Relaxed structures: Cmcm SrSn(010) on C2/c Bi2Se3O10(11-1)

7 cells of SrSn(010) on 2 of Bi2Se3O10(11-1), with [201] along [011]; the film is strained by +2.5% and −2.6% in the plane and +0.1% along its normal. The learned potential PET-MAD placed the film on the substrate, for up to three pairs of terminations. DFT then relaxed up to 6 Å on each side of the interface, with the rest of the substrate held and the rest of the film rigid, and the same atoms of each slab alone.

The interface (32 Bi, 160 O, 48 Se, 28 Sn and 28 Sr atoms), relaxed in r2SCAN+rVV10:
296
Lattice="5.9617 9.1611 0 -11.451 9.1611 0 0 0 48" pbc="T T F"
O -9.323 7.768 7.313
O -0.617 7.768 7.313
O -4.825 4.089 7.849
O -7.57 13.25 7.849
Se -8.86 7.093 8.693
Se -0.153 7.093 8.693
O -0.384 0.458 9.004
O -3.129 9.619 9.004
Bi -2.615 4.336 9.146
Se -8.611 12.945 9.095
Se 0.095 12.945 9.095
Bi -5.36 13.497 9.146
O -8.71 11.254 9.213
O -0.004 11.254 9.213
O -0.5 3.212 9.449
O -1.616 6.415 9.447
O -3.245 12.374 9.449
O -4.36 15.576 9.447
O -5.436 11.091 9.532
O 3.27 11.091 9.532
Se -1.036 1.677 9.843
Se -3.781 10.838 9.843
O -6.067 7.893 9.937
O 2.639 7.893 9.937
O -8.895 8.398 9.95
O -0.188 8.398 9.95
O -4.587 4.078 10.349
O -7.332 13.239 10.349
Bi -7.522 9.993 10.585
Bi 1.185 9.993 10.585
O -2.361 4.631 11.323
Bi -2.186 8.18 11.276
O -5.106 13.793 11.323
Bi -4.931 17.342 11.276
O -0.814 1.358 11.445
Se -5.889 7.259 11.437
Se 2.817 7.259 11.437
O -3.559 10.519 11.445
O -6.582 5.792 11.731
O 2.124 5.792 11.731
O -4.29 6.98 11.78
O 4.417 6.98 11.78
Se -0.801 5 12.046
Se -3.545 14.161 12.046
O -9.335 9.7 12.09
O -0.629 9.7 12.09
O -9.087 12.245 12.224
O -0.381 12.245 12.224
O -0.969 6.65 12.412
O -6.547 8.422 12.432
O 2.159 8.422 12.432
O -3.714 15.812 12.412
Bi -4.58 4.426 12.583
Bi -7.324 13.587 12.583
O -6.443 11.436 12.711
O 2.264 11.436 12.711
Se -9.882 11.044 13.117
Se -1.175 11.044 13.117
O -1.144 4.235 13.512
O -3.889 13.396 13.512
O -2.66 8.645 13.592
O -5.405 17.806 13.592
Se -5.361 11.079 13.988
Se 3.346 11.079 13.988
O -8.859 10.657 14.415
O -0.152 10.657 14.415
Bi -7.978 8.562 14.507
Bi 0.728 8.562 14.507
O -3.046 6.185 14.564
O -5.791 15.346 14.564
O 2.883 4.436 14.66
O 0.139 13.597 14.66
O -6.15 9.829 14.834
O 2.557 9.829 14.834
O 0.532 5.816 15.025
Se -3.072 7.838 15.014
O -2.212 14.977 15.025
Se -5.816 16.999 15.014
O -3.11 3.21 15.085
O -5.855 12.371 15.085
O -5.964 7.121 15.267
O 2.742 7.121 15.267
O -0.129 2.677 15.455
Se -6.605 5.618 15.518
Se 2.101 5.618 15.518
O -2.874 11.838 15.455
Bi -1.593 4.806 15.641
Bi -4.337 13.967 15.641
O -1.487 7.909 15.79
O -4.232 17.07 15.79
O -7.875 8.992 16.735
O 0.831 8.992 16.735
Bi -7.769 12.094 16.885
Bi 0.937 12.094 16.885
Se -0.012 2.122 17.008
Se -2.757 11.283 17.008
O 2.219 5.062 17.071
O -0.526 14.223 17.071
O -0.653 0.618 17.258
O -3.398 9.779 17.258
O -3.507 4.529 17.44
O -6.252 13.69 17.44
Se -6.29 9.062 17.511
Se 2.416 9.062 17.511
O -9.894 11.084 17.501
O -1.188 11.084 17.501
O -3.212 7.072 17.691
O -5.957 16.233 17.691
O -0.794 3.303 17.866
O -3.539 12.464 17.866
Bi -10.09 8.338 18.018
Bi -1.384 8.338 18.018
O -6.316 10.716 17.961
O 2.391 10.716 17.961
O -0.503 6.244 18.11
O -3.248 15.405 18.11
Se -4.001 5.822 18.537
Se -6.746 14.983 18.537
O -6.753 8.22 18.917
O 1.953 8.22 18.917
O -8.156 12.629 19.034
O 0.55 12.629 19.034
Se 0.543 5.866 19.414
Se -2.201 15.027 19.414
O -2.955 5.444 19.841
O -5.699 14.606 19.841
Bi -2.074 3.35 19.933
Bi -4.819 12.511 19.933
O -8.593 10.134 19.99
O 0.113 10.134 19.99
O -2.664 8.385 20.085
O -5.408 17.546 20.085
O -0.246 4.616 20.26
O -2.991 13.777 20.26
Se -8.619 11.787 20.44
Se 0.087 11.787 20.44
O -8.657 7.159 20.511
O 0.049 7.159 20.511
O -5.015 9.765 20.45
O 3.692 9.765 20.45
O -0.06 1.909 20.692
O -2.805 11.07 20.692
O -5.676 6.626 20.88
O 3.03 6.626 20.88
Se -3.446 9.567 20.944
Se 5.26 9.567 20.944
Bi -7.14 8.755 21.066
Bi 1.567 8.755 21.066
O -7.034 11.857 21.215
O 1.672 11.857 21.215
O -1.971 3.78 22.161
O -4.716 12.941 22.161
Bi -1.866 6.882 22.31
Bi -4.61 16.043 22.31
Se -5.559 6.07 22.433
Se 3.147 6.07 22.433
O -3.329 9.011 22.496
O 5.378 9.011 22.496
O 2.506 4.567 22.684
O -0.239 13.728 22.684
Se -0.386 3.85 22.937
O -3.99 5.872 22.926
O -9.054 8.478 22.866
O -0.348 8.478 22.866
Se -3.131 13.011 22.937
O -6.735 15.033 22.926
O -8.759 11.021 23.117
O -0.053 11.021 23.117
O -6.341 7.252 23.291
O 2.365 7.252 23.291
O -0.412 5.503 23.387
Bi -6.931 12.287 23.444
Bi 1.775 12.287 23.444
O -3.156 14.665 23.387
O -6.051 10.193 23.536
O 2.656 10.193 23.536
Se -9.549 9.771 23.963
Se -0.842 9.771 23.963
O -0.843 2.955 24.295
O -3.618 12.141 24.317
O -4.979 16.62 24.425
O -2.251 7.35 24.5
Se -5.06 9.78 24.868
Se 3.7 9.853 24.854
O -5.431 14.051 25.049
O -8.513 9.35 25.241
Bi -7.747 7.104 25.271
O 0.153 9.313 25.273
O -2.67 4.789 25.448
Bi 1.087 7.128 25.416
O 1.054 4.429 25.544
O -1.856 13.665 25.558
O 2.848 8.648 25.665
O -8.053 12.252 25.666
Se -5.419 15.638 25.749
O -5.657 5.819 25.834
O -5.983 8.671 25.787
O 0.484 12.256 25.789
Se -2.494 6.459 25.926
O -5.485 11.095 25.976
O 3.23 11.143 25.974
O 3.13 5.792 26.116
Se 2.49 4.292 26.339
Se -0.389 13.559 26.334
Bi -4.009 12.953 26.392
Bi -1.105 3.591 26.472
O -0.908 6.255 26.521
O -2.425 10.751 26.538
O -3.875 15.426 26.469
O 0.383 0.771 26.88
Bi -7.254 10.361 27.328
Bi 1.206 10.289 27.429
O -7.603 7.443 27.473
O -6.092 13.713 27.522
O 1.435 7.597 27.595
O 2.226 3.828 27.889
O -0.636 13.471 27.935
Se -2.369 10.11 28.04
Se 3.121 7.757 28.144
O -2.947 8.584 28.206
Se -3.882 4.333 28.358
Se -6.16 7.441 28.419
O -2.203 4.021 28.467
Se -10.986 9.825 28.501
O -0.78 9.975 28.612
O -6.231 9.116 28.84
O 2.771 9.377 28.783
O 1.606 11.895 28.944
O -9.388 10.024 29.045
O -6.428 11.63 29.015
O -0.31 2.013 29.128
O -3.152 11.066 29.123
Se -6.657 13.355 29.059
O -5.704 17.625 29.098
O 3.227 6.8 29.488
O -4.172 5.333 29.641
Bi -3.166 15.009 29.726
O -6.846 6.871 29.867
O -5.35 13.876 30.045
Sr 1.605 3.247 30.261
Sr 3.471 11.034 30.474
Sr -1.976 8.56 30.682
Bi -0.194 5.902 30.856
Sr -7.952 9.002 31.074
Sr -6.329 16.071 31.143
Sr -4.143 11.924 31.193
Sr -5.736 5.283 31.445
Sn 1.83 7.453 32.38
Sn -4.847 8.598 32.441
Sn -0.621 11.214 32.387
Sn 0.151 0.832 32.465
Sn -2.346 4.645 32.454
Sn -7.319 12.472 32.478
Sn -3.056 15.105 32.581
Sn 3.046 5.369 34.239
Sn -1.1 2.717 34.337
Sn -3.619 6.632 34.254
Sn 0.486 9.268 34.295
Sn -6.04 10.556 34.256
Sn -1.831 13.097 34.282
Sn -4.274 17.154 34.259
Sr -0.258 6.004 34.782
Sr 3.835 8.659 34.779
Sr -2.747 9.879 34.848
Sr 1.534 12.471 34.797
Sr -6.908 7.273 34.879
Sr -9.313 11.256 34.904
Sr -5.178 13.839 34.873
Sr -1.182 2.711 37.653
Sr 3.009 5.328 37.653
Sr -3.602 6.637 37.653
Sr 0.589 9.255 37.653
Sr -6.022 10.563 37.653
Sr -1.831 13.181 37.653
Sr -4.252 17.107 37.653
Sn -0.295 5.984 38.368
Sn -6.905 7.293 38.368
Sn 3.896 8.602 38.368
Sn -2.715 9.911 38.368
Sn -9.326 11.22 38.368
Sn 1.476 12.528 38.368
Sn -5.135 13.837 38.368
Sn 0.912 4.021 40.3
Sn -5.698 5.33 40.3
Sn -1.508 7.947 40.3
Sn -8.118 9.256 40.3
Sn 2.683 10.565 40.3
Sn -3.928 11.873 40.3
Sn -6.348 15.8 40.3
Sr 0.029 0.75 40.827
Sr -2.391 4.676 40.827
Sr 1.8 7.293 40.827
Sr -4.811 8.602 40.827
Sr -0.62 11.22 40.827
Sr -7.231 12.528 40.827
Sr -3.04 15.146 40.827

The strained slab of Cmcm SrSn(010) alone (28 Sn and 28 Sr atoms), relaxed in r2SCAN+rVV10:
56
Lattice="5.9617 9.1611 0 -11.451 9.1611 0 0 0 22.4" pbc="T T F"
Sr 0.812 4.134 6.625
Sr -5.799 5.443 6.625
Sr -1.608 8.061 6.625
Sr -8.219 9.369 6.625
Sr 2.583 10.678 6.625
Sr -4.028 11.987 6.625
Sr -6.448 15.913 6.625
Sn -0.073 0.863 7.198
Sn -2.493 4.789 7.198
Sn 1.698 7.406 7.198
Sn -4.913 8.715 7.198
Sn -0.723 11.332 7.198
Sn -7.333 12.641 7.198
Sn -3.143 15.259 7.198
Sn -1.284 2.825 9.108
Sn 2.907 5.442 9.108
Sn -3.704 6.751 9.108
Sn 0.487 9.368 9.108
Sn -6.124 10.677 9.108
Sn -1.933 13.295 9.108
Sn -4.353 17.221 9.108
Sr -0.398 6.097 9.816
Sr -7.009 7.405 9.816
Sr 3.792 8.714 9.816
Sr -2.818 10.023 9.816
Sr -9.429 11.332 9.816
Sr 1.372 12.64 9.816
Sr -5.239 13.949 9.816
Sr -1.283 2.822 12.564
Sr 2.908 5.439 12.564
Sr -3.703 6.748 12.564
Sr 0.488 9.365 12.564
Sr -6.123 10.674 12.564
Sr -1.932 13.291 12.564
Sr -4.352 17.218 12.564
Sn -0.395 6.095 13.279
Sn -7.006 7.404 13.279
Sn 3.796 8.712 13.279
Sn -2.815 10.021 13.279
Sn -9.426 11.33 13.279
Sn 1.376 12.639 13.279
Sn -5.235 13.947 13.279
Sn 0.812 4.132 15.211
Sn -5.799 5.44 15.211
Sn -1.608 8.058 15.211
Sn -8.219 9.367 15.211
Sn 2.583 10.675 15.211
Sn -4.028 11.984 15.211
Sn -6.448 15.91 15.211
Sr -0.071 0.86 15.738
Sr -2.491 4.786 15.738
Sr 1.699 7.404 15.738
Sr -4.912 8.713 15.738
Sr -0.721 11.33 15.738
Sr -7.332 12.639 15.738
Sr -3.141 15.256 15.738

The interface (32 Bi, 160 O, 48 Se, 28 Sn and 28 Sr atoms), relaxed in r2SCAN+rVV10:
296
Lattice="5.9617 9.1611 0 -11.451 9.1611 0 0 0 48" pbc="T T F"
O -5.656 7.754 7.106
O 3.05 7.754 7.106
O -2.518 5.497 8.511
O -5.263 14.659 8.511
Se -5.994 7.432 8.644
Se 2.712 7.432 8.644
Bi -2.471 7.984 8.781
Bi -5.216 17.145 8.781
O -6.592 5.893 8.923
O 2.115 5.893 8.923
O -9.827 9.838 8.94
O -1.121 9.838 8.94
Se -0.964 5.24 9.16
O -9.145 12.326 9.216
O -0.439 12.326 9.216
Se -3.709 14.401 9.16
O -6.965 8.564 9.343
O 1.741 8.564 9.343
O -4.566 7.364 9.547
O 4.14 7.364 9.547
Bi -4.807 4.51 9.741
O -0.781 6.895 9.688
Bi -7.552 13.672 9.741
O -3.526 16.056 9.688
O -6.483 11.663 9.891
O 2.223 11.663 9.891
Se -10.004 11.104 10.059
Se -1.298 11.104 10.059
O -1.273 4.344 10.566
O -4.018 13.506 10.566
O -2.664 8.704 10.794
O -5.409 17.865 10.794
Se -5.41 11.156 11.078
Se 3.296 11.156 11.078
O -8.922 10.63 11.317
O -0.216 10.63 11.317
Bi -7.989 8.632 11.479
Bi 0.717 8.632 11.479
O -3.068 6.188 11.695
O -5.812 15.349 11.695
O -8.502 13.623 11.765
O 0.204 13.623 11.765
O -6.193 9.863 11.867
O 2.513 9.863 11.867
O 0.574 5.755 12.068
O -2.17 14.916 12.068
Se -3.113 7.814 12.198
Se -5.857 16.975 12.198
O -3.027 3.176 12.324
O -5.772 12.337 12.324
O -5.937 7.121 12.4
O 2.769 7.121 12.4
O -0.115 2.681 12.558
Se -6.597 5.646 12.628
Se 2.11 5.645 12.628
O -2.859 11.842 12.558
Bi -1.572 4.812 12.762
Bi -4.317 13.973 12.762
O -1.515 7.892 12.906
O -4.26 17.053 12.906
O -7.875 8.992 13.828
O 0.831 8.992 13.828
Bi -7.769 12.094 13.977
Bi 0.937 12.094 13.977
Se -0.012 2.122 14.1
Se -2.757 11.283 14.1
O 2.219 5.062 14.163
O -0.526 14.223 14.163
O -0.653 0.618 14.351
O -3.398 9.779 14.351
O -3.507 4.529 14.532
O -6.252 13.69 14.532
Se -6.29 9.062 14.604
Se 2.416 9.062 14.604
O -9.894 11.084 14.593
O -1.188 11.084 14.593
O -3.212 7.072 14.783
O -5.957 16.233 14.783
O -0.794 3.303 14.958
O -3.539 12.464 14.958
Bi -10.09 8.338 15.11
Bi -1.384 8.338 15.11
O -6.316 10.716 15.053
O 2.391 10.716 15.053
O -0.503 6.244 15.202
O -3.248 15.405 15.202
Se -4.001 5.822 15.629
Se -6.746 14.983 15.629
O -6.753 8.22 16.01
O 1.953 8.22 16.01
O -8.156 12.629 16.126
O 0.55 12.629 16.126
Se 0.543 5.866 16.506
Se -2.201 15.027 16.506
O -2.955 5.444 16.933
O -5.699 14.606 16.933
Bi -2.074 3.35 17.025
Bi -4.819 12.511 17.025
O -8.593 10.134 17.082
O 0.113 10.134 17.082
O -2.664 8.385 17.178
O -5.408 17.546 17.178
O -0.246 4.616 17.352
O -2.991 13.777 17.352
O -5.015 9.765 17.542
O 3.692 9.765 17.542
Se -8.619 11.787 17.532
Se 0.087 11.787 17.532
O -8.657 7.159 17.603
O 0.049 7.159 17.603
O -0.06 1.909 17.785
O -2.805 11.07 17.785
O -5.676 6.626 17.972
O 3.03 6.626 17.972
Se -3.446 9.567 18.036
Se 5.26 9.567 18.036
Bi -7.14 8.755 18.159
Bi 1.567 8.755 18.159
O -7.034 11.857 18.308
O 1.672 11.857 18.308
O -1.971 3.78 19.253
O -4.716 12.941 19.253
Bi -1.866 6.882 19.402
Bi -4.61 16.043 19.402
Se -5.559 6.07 19.525
Se 3.147 6.07 19.525
O -3.329 9.011 19.588
O 5.378 9.011 19.588
O 2.506 4.567 19.776
O -0.239 13.728 19.776
Se -0.386 3.85 20.029
O -3.99 5.872 20.018
O -9.054 8.478 19.958
O -0.348 8.478 19.958
Se -3.131 13.011 20.029
O -6.735 15.033 20.018
O -8.759 11.021 20.209
O -0.053 11.021 20.209
O -6.341 7.252 20.383
O 2.365 7.252 20.383
O -0.412 5.503 20.479
Bi -6.931 12.287 20.536
Bi 1.775 12.287 20.536
O -3.156 14.665 20.479
O -6.051 10.193 20.628
O 2.656 10.193 20.628
Se -9.549 9.771 21.055
Se -0.842 9.771 21.055
O -0.849 3.007 21.435
O -3.594 12.169 21.435
O -2.252 7.417 21.551
O -4.997 16.578 21.551
Se -5.004 9.815 21.931
Se 3.702 9.815 21.931
O -8.502 9.393 22.358
O 0.204 9.393 22.358
O -2.69 4.921 22.508
Bi -7.621 7.298 22.451
Bi 1.085 7.298 22.451
O -5.434 14.082 22.508
O -8.211 12.334 22.603
O 0.495 12.334 22.603
O -5.793 8.565 22.777
O 2.913 8.565 22.777
O 0.889 4.553 22.968
Se -2.715 6.575 22.957
O -5.498 11.108 23.028
O 3.208 11.108 23.028
O -1.856 13.714 22.968
Se -5.46 15.736 22.957
O -5.607 5.858 23.21
O 3.099 5.858 23.21
O 0.227 1.414 23.398
O -2.517 10.575 23.398
Se 2.458 4.354 23.461
Se -0.287 13.515 23.461
Bi -1.236 3.543 23.584
Bi -3.981 12.704 23.584
O -1.13 6.645 23.733
O -3.875 15.806 23.733
O -7.504 7.553 24.734
O 1.232 7.559 24.71
Bi 1.4 10.809 24.758
Bi -7.412 10.803 24.854
Se 0.359 0.884 24.956
Se -2.364 10.158 24.989
O -0.254 12.931 24.995
O -8.908 12.967 25.007
O -5.764 17.674 25.083
O -3.31 3.403 25.241
O -2.991 8.649 25.281
Se 2.828 7.701 25.414
Se -5.912 7.751 25.439
O -9.507 9.705 25.376
O -0.764 9.89 25.391
O -5.965 12.354 25.431
O -2.683 5.772 25.541
O -5.336 14.714 25.489
O 2.834 9.351 25.737
O -0.315 2.003 25.931
O -6.041 9.366 25.941
O -3.018 11.375 25.853
Bi -3.905 16.34 25.926
Bi -1.081 7.236 25.973
Se -3.867 4.766 26.205
Se -6.37 13.721 26.43
O -2.836 14.368 26.678
O -6.14 6.93 26.931
O 2.464 6.973 26.948
O -7.853 11.245 27.048
O -0.139 5.405 27.108
O 1.303 11.094 27.072
O -5.848 16.309 27.495
O 0.171 8.722 27.625
Se -1.729 13.731 27.721
O -3.378 4.423 27.787
O -2.481 7.188 27.875
O -8.471 8.713 27.916
O -5.565 13.427 27.891
Se -0.014 10.446 27.962
Se 0.693 4.401 28.144
Bi -2.348 2.5 28.194
Se -8.514 10.399 28.338
O 3.826 8.978 28.456
O -2.635 9.837 28.488
Bi -4.575 11.522 28.51
Bi 1.811 7.79 28.811
Se 5.03 7.88 28.824
O -2.648 12.672 28.753
Bi -6.706 7.772 28.942
Se -2.752 8.306 29.029
O -1.627 14.906 29.055
O -0.537 3.742 29.17
O 1.424 5.535 29.269
O -7.153 10.358 29.395
O 0.684 10.366 29.486
O -4.304 8.018 29.604
O -5.209 17.847 29.571
O 4.257 6.78 29.791
O -1.777 8.042 30.348
Sr -2.357 13.475 31.129
Sr -1.449 3.177 31.411
Sr 2.748 5.588 31.441
Sr -0.023 9.581 31.62
Sr -6.39 10.957 31.614
Sr -3.797 6.998 31.793
Sr -4.655 17.445 31.828
Sn -7.264 7.6 32.417
Sn 3.452 9.009 32.413
Sn 1.062 12.907 32.392
Sn -9.695 11.577 32.501
Sn -5.48 14.146 32.494
Sn -0.565 6.273 32.61
Sn -3.166 10.323 32.551
Sn -6.06 5.69 34.304
Sn -8.456 9.599 34.299
Sn 2.254 10.935 34.281
Sn -6.75 16.164 34.324
Sn 0.592 4.317 34.435
Sn -1.856 8.281 34.429
Sn -4.321 12.24 34.415
Sr -1.013 11.603 34.94
Sr -0.391 1.104 34.955
Sr -2.754 4.983 34.974
Sr 1.455 7.647 34.981
Sr -5.184 8.94 34.988
Sr -7.589 12.895 34.989
Sr -3.393 15.471 34.954
Sr 0.539 4.369 37.76
Sr -6.072 5.677 37.76
Sr -1.881 8.295 37.76
Sr -8.492 9.604 37.76
Sr 2.31 10.912 37.76
Sr -4.301 12.221 37.76
Sr -6.721 16.147 37.76
Sn -0.345 1.098 38.475
Sn -2.764 5.025 38.475
Sn 1.426 7.642 38.475
Sn -5.185 8.951 38.475
Sn -0.994 11.568 38.475
Sn -7.605 12.877 38.475
Sn -3.414 15.494 38.475
Sn -1.557 3.061 40.408
Sn 2.633 5.679 40.408
Sn -3.978 6.987 40.408
Sn 0.213 9.605 40.408
Sn -6.397 10.914 40.408
Sn -2.207 13.531 40.408
Sn -4.627 17.457 40.408
Sr -0.67 6.333 40.934
Sr -7.281 7.642 40.934
Sr 3.521 8.951 40.934
Sr -3.09 10.26 40.934
Sr -9.701 11.568 40.934
Sr 1.101 12.877 40.934
Sr -5.51 14.186 40.934
